Relaxed structures: Fm-3m Al(111) on Cmcm Ca3VN3(010)

6 cells of Al(111) on 1 of Ca3VN3(010), with [1-21] along [001]; the film is strained by +3.6% and +0.7% in the plane and −1.5% along its normal. The learned potential PET-MAD placed the film on the substrate, for up to three pairs of terminations. DFT then relaxed up to 6 Å on each side of the interface, with the rest of the substrate held and the rest of the film rigid, and the same atoms of each slab alone.

The interface (Al36Ca30N30V10), relaxed in r2SCAN+rVV10:
106
Lattice="5.0464 0 0 0 8.4955 0 0 0 51.2" pbc="T T F"
Ca 1.262 4.247 6.762
Ca 3.784 1.919 7.048
Ca 3.787 6.57 7.047
N 1.256 1.682 7.134
N 3.778 4.245 7.115
N 1.251 6.802 7.133
V 1.265 8.492 7.781
V 3.788 4.245 8.903
N 3.784 2.587 9.612
N 3.783 5.906 9.608
N 1.261 8.493 9.589
Ca 1.263 2.417 9.679
Ca 1.26 6.073 9.678
Ca 3.786 8.493 9.772
Ca 1.262 0 11.982
Ca 3.785 2.432 12.055
N 1.262 2.604 12.147
N 1.262 5.891 12.147
Ca 3.785 6.063 12.055
N 3.785 0 12.174
V 1.262 4.248 12.898
V 3.785 0 13.987
N 3.785 1.643 14.738
N 1.262 4.248 14.711
N 3.785 6.852 14.738
Ca 1.262 1.815 14.829
Ca 1.262 6.68 14.829
Ca 3.785 4.248 14.903
Ca 1.262 4.248 17.14
Ca 3.785 1.815 17.214
Ca 3.785 6.68 17.214
N 1.262 1.643 17.305
N 3.785 4.248 17.332
N 1.262 6.852 17.305
V 1.262 0 18.056
V 3.785 4.248 19.145
N 1.262 0 19.869
N 3.785 2.604 19.897
N 3.785 5.891 19.897
Ca 1.262 2.432 19.988
Ca 1.262 6.063 19.988
Ca 3.785 0 20.062
Ca 1.262 0 22.299
Ca 3.785 2.432 22.373
Ca 3.785 6.063 22.373
N 3.785 0 22.491
N 1.262 2.604 22.464
N 1.262 5.891 22.464
V 1.262 4.248 23.215
V 3.785 0 24.304
N 1.262 4.248 25.028
N 3.785 1.643 25.055
Ca 1.262 1.815 25.147
Ca 1.262 6.68 25.147
N 3.785 6.852 25.055
Ca 3.785 4.248 25.22
Ca 3.781 1.815 27.511
Ca 1.258 4.25 27.455
Ca 3.781 6.684 27.51
N 1.258 1.716 27.57
N 1.258 6.784 27.57
N 3.779 4.25 27.753
V 1.255 0.002 28.219
V 3.777 4.251 29.543
N 1.228 0.003 29.948
Ca 1.249 2.326 30.194
Ca 1.249 6.174 30.195
N 3.775 2.592 30.323
N 3.775 5.91 30.324
Ca 3.764 0.003 30.469
Al 3.768 2.77 32.282
Al 3.768 5.734 32.283
Al 1.233 4.255 32.98
Al 1.34 1.436 33.193
Al 1.341 7.077 33.191
Al 3.849 0.009 33.375
Al 3.015 4.261 35.309
Al 0.445 2.866 35.392
Al 0.444 5.652 35.391
Al 0.505 0.011 35.503
Al 2.996 1.493 35.48
Al 2.994 7.027 35.481
Al 2.153 0.012 37.702
Al 4.676 1.428 37.702
Al 2.153 2.844 37.702
Al 4.676 4.26 37.702
Al 2.153 5.676 37.702
Al 4.676 7.092 37.702
Al 3.835 0.012 39.964
Al 1.312 1.428 39.964
Al 3.835 2.844 39.964
Al 1.312 4.26 39.964
Al 3.835 5.676 39.964
Al 1.312 7.092 39.964
Al 0.457 0.008 42.222
Al 2.98 1.424 42.222
Al 0.457 2.84 42.222
Al 2.98 4.256 42.222
Al 0.457 5.672 42.222
Al 2.98 7.088 42.222
Al 2.131 0.002 44.511
Al 4.654 1.418 44.511
Al 2.131 2.834 44.511
Al 4.654 4.25 44.511
Al 2.131 5.666 44.511
Al 4.654 7.082 44.511

The strained slab of Fm-3m Al(111) alone (Al36), relaxed in r2SCAN+rVV10:
36
Lattice="5.0464 0 0 0 8.4955 0 0 0 25.6" pbc="T T F"
Al 3.812 0.017 7.103
Al 1.288 1.433 7.103
Al 3.812 2.849 7.103
Al 1.288 4.264 7.103
Al 3.812 5.68 7.103
Al 1.288 7.096 7.103
Al 0.439 0.017 9.436
Al 2.962 1.433 9.436
Al 0.439 2.849 9.436
Al 2.962 4.265 9.436
Al 0.439 5.681 9.436
Al 2.962 7.096 9.436
Al 2.109 0.017 11.669
Al 4.632 1.433 11.669
Al 2.109 2.848 11.669
Al 4.632 4.264 11.669
Al 2.109 5.68 11.669
Al 4.632 7.096 11.669
Al 3.791 0.017 13.931
Al 1.268 1.433 13.931
Al 3.791 2.848 13.931
Al 1.268 4.264 13.931
Al 3.791 5.68 13.931
Al 1.268 7.096 13.931
Al 0.413 0.012 16.189
Al 2.937 1.428 16.189
Al 0.413 2.844 16.189
Al 2.937 4.26 16.189
Al 0.413 5.676 16.189
Al 2.937 7.092 16.189
Al 2.088 0.006 18.478
Al 4.611 1.422 18.478
Al 2.088 2.838 18.478
Al 4.611 4.254 18.478
Al 2.088 5.67 18.478
Al 4.611 7.086 18.478
